Relaxed crystal structures

Mg4Si7O18 (Cccm), relaxed in r2SCAN:
{"group": "Cccm", "cell": {"a": 17.058, "b": 9.529, "c": 9.418}, "sites": [["Mg", "8g", 0.3291, 0, 0.25], ["Mg", "8k", 0.25, 0.25, 0.2602], ["Si", "4b", 0, 0.5, 0.25], ["Si", "8l", 0.1924, 0.0746, 0], ["Si", "8l", 0.127, 0.7577, 0], ["Si", "8l", 0.0543, 0.3116, 0], ["O", "16m", 0.2453, 0.0918, 0.1384], ["O", "16m", 0.1595, 0.6812, 0.14], ["O", "16m", 0.06, 0.4151, 0.144], ["O", "8l", 0.1233, 0.2001, 0], ["O", "8l", 0.1486, 0.9235, 0], ["O", "8l", 0.0308, 0.7546, 0]]}

MgSiO3 (P-1), relaxed in r2SCAN:
{"group": "P-1", "cell": {"a": 7.359, "b": 6.94, "c": 6.57, "alpha": 90.01, "beta": 93.76, "gamma": 103.27}, "sites": [["Mg", "2i", 0.2166, 0.422, 0.7432], ["Mg", "2i", 0.2121, 0.9304, 0.7473], ["Mg", "2i", 0.5035, 0.2506, 0.4924], ["Si", "2i", 0.1685, 0.3907, 0.2611], ["Si", "2i", 0.1605, 0.944, 0.2647], ["Si", "2i", 0.4006, 0.7268, 0.0347], ["O", "2i", 0.4301, 0.2243, 0.7924], ["O", "2i", 0.426, 0.743, 0.7955], ["O", "2i", 0.3135, 0.4588, 0.4589], ["O", "2i", 0.3037, 0.9403, 0.4616], ["O", "2i", 0.0436, 0.603, 0.7211], ["O", "2i", 0.056, 0.152, 0.7112], ["O", "2i", 0.2723, 0.5012, 0.0606], ["O", "2i", 0.2479, 0.866, 0.063], ["O", "2i", 0.1633, 0.1661, 0.1977]]}

MgSi2O5 (Pnna), relaxed in r2SCAN:
{"group": "Pnna", "cell": {"a": 5.366, "b": 14.453, "c": 5.936}, "sites": [["Mg", "4c", 0.25, 0, 0.5012], ["Si", "8e", -0.0158, 0.147, 0.1479], ["O", "8e", 0.0016, 0.0705, 0.3435], ["O", "8e", 0.7169, 0.1333, 0.0236], ["O", "4d", -0.0011, 0.25, 0.25]]}

MgSi2O5 (Pbcn), relaxed in r2SCAN:
{"group": "Pbcn", "cell": {"a": 5.175, "b": 4.786, "c": 14.259}, "sites": [["Mg", "4a", 0, 0, 0], ["Si", "8d", 0.4337, 0.9704, 0.1406], ["O", "8d", 0.632, 0.8446, 0.0679], ["O", "8d", 0.1553, 0.7995, 0.1222], ["O", "4c", 0, 0.4353, 0.25]]}

MgSi2O5 (Pbcn), relaxed in PBE0:
{"group": "Pbcn", "cell": {"a": 5.198, "b": 4.787, "c": 14.263}, "sites": [["Mg", "4a", 0, 0, 0], ["Si", "8d", 0.4328, 0.968, 0.1408], ["O", "8d", 0.6302, 0.8427, 0.0683], ["O", "8d", 0.1565, 0.7963, 0.1223], ["O", "4c", 0, 0.4343, 0.25]]}

MgSiO3 (P-1), relaxed in r2SCAN:
{"group": "P-1", "cell": {"a": 6.575, "b": 7.391, "c": 13.805, "alpha": 103.15, "beta": 90.4, "gamma": 93.94}, "sites": [["Mg", "2i", 0.0082, 0.0022, 0.1271], ["Mg", "2i", 0.0126, 0.9877, 0.6217], ["Mg", "2i", 0.238, 0.7207, 0.2149], ["Mg", "2i", 0.239, 0.7085, 0.9769], ["Mg", "2i", 0.2459, 0.7197, 0.4458], ["Mg", "2i", 0.2636, 0.7178, 0.7311], ["Si", "2i", 0.2333, 0.3377, 0.2773], ["Si", "2i", 0.2372, 0.3253, 0.0568], ["Si", "2i", 0.2372, 0.3483, 0.7758], ["Si", "2i", 0.238, 0.3349, 0.5489], ["Si", "2i", 0.4631, 0.1077, 0.88], ["Si", "2i", 0.4652, 0.1042, 0.3924], ["O", "2i", 0.0283, 0.2047, 0.2819], ["O", "2i", 0.0384, 0.1856, 0.015], ["O", "2i", 0.0403, 0.1853, 0.5287], ["O", "2i", 0.0484, 0.1945, 0.773], ["O", "2i", 0.2127, 0.5415, 0.07], ["O", "2i", 0.2163, 0.5568, 0.309], ["O", "2i", 0.2246, 0.5537, 0.843], ["O", "2i", 0.2325, 0.5107, 0.5054], ["O", "2i", 0.2779, 0.4066, 0.6696], ["O", "2i", 0.2888, 0.9374, 0.3622], ["O", "2i", 0.2949, 0.9119, 0.1203], ["O", "2i", 0.2964, 0.9343, 0.8598], ["O", "2i", 0.2971, 0.9184, 0.6209], ["O", "2i", 0.3019, 0.2878, 0.1625], ["O", "2i", 0.4318, 0.2619, 0.3262], ["O", "2i", 0.4345, 0.2466, 0.99], ["O", "2i", 0.4388, 0.2111, 0.5103], ["O", "2i", 0.4407, 0.2446, 0.8008]]}

MgSiO3 (P-1), relaxed in PBE0:
{"group": "P-1", "cell": {"a": 6.638, "b": 7.537, "c": 13.706, "alpha": 75.72, "beta": 87.57, "gamma": 85.84}, "sites": [["Mg", "2i", 0.0116, 0.1142, 0.3844], ["Mg", "2i", 0.0136, 0.6692, 0.8448], ["Mg", "2i", 0.2351, 0.8106, 0.997], ["Mg", "2i", 0.2474, 0.4675, 0.3066], ["Mg", "2i", 0.2493, 0.2393, 0.5471], ["Mg", "2i", 0.2603, 0.0194, 0.7734], ["Si", "2i", 0.2201, 0.9215, 0.2171], ["Si", "2i", 0.2244, 0.2483, 0.9494], ["Si", "2i", 0.2294, 0.7075, 0.4404], ["Si", "2i", 0.2334, 0.4643, 0.7232], ["Si", "2i", 0.4488, 0.259, 0.1337], ["Si", "2i", 0.4582, 0.7948, 0.6038], ["O", "2i", 0.031, 0.0538, 0.2428], ["O", "2i", 0.0342, 0.2799, 0.0206], ["O", "2i", 0.0397, 0.6088, 0.6949], ["O", "2i", 0.0396, 0.8356, 0.4685], ["O", "2i", 0.1986, 0.8209, 0.132], ["O", "2i", 0.2177, 0.4187, 0.8469], ["O", "2i", 0.2183, 0.4928, 0.4638], ["O", "2i", 0.243, 0.2794, 0.6864], ["O", "2i", 0.245, 0.0631, 0.9135], ["O", "2i", 0.267, 0.7523, 0.3177], ["O", "2i", 0.2831, 0.3939, 0.1705], ["O", "2i", 0.2951, 0.9458, 0.6281], ["O", "2i", 0.3035, 0.1842, 0.3954], ["O", "2i", 0.3093, 0.7436, 0.8579], ["O", "2i", 0.4187, 0.0457, 0.2015], ["O", "2i", 0.4289, 0.7703, 0.4886], ["O", "2i", 0.4293, 0.2669, 0.0122], ["O", "2i", 0.432, 0.5859, 0.6797]]}
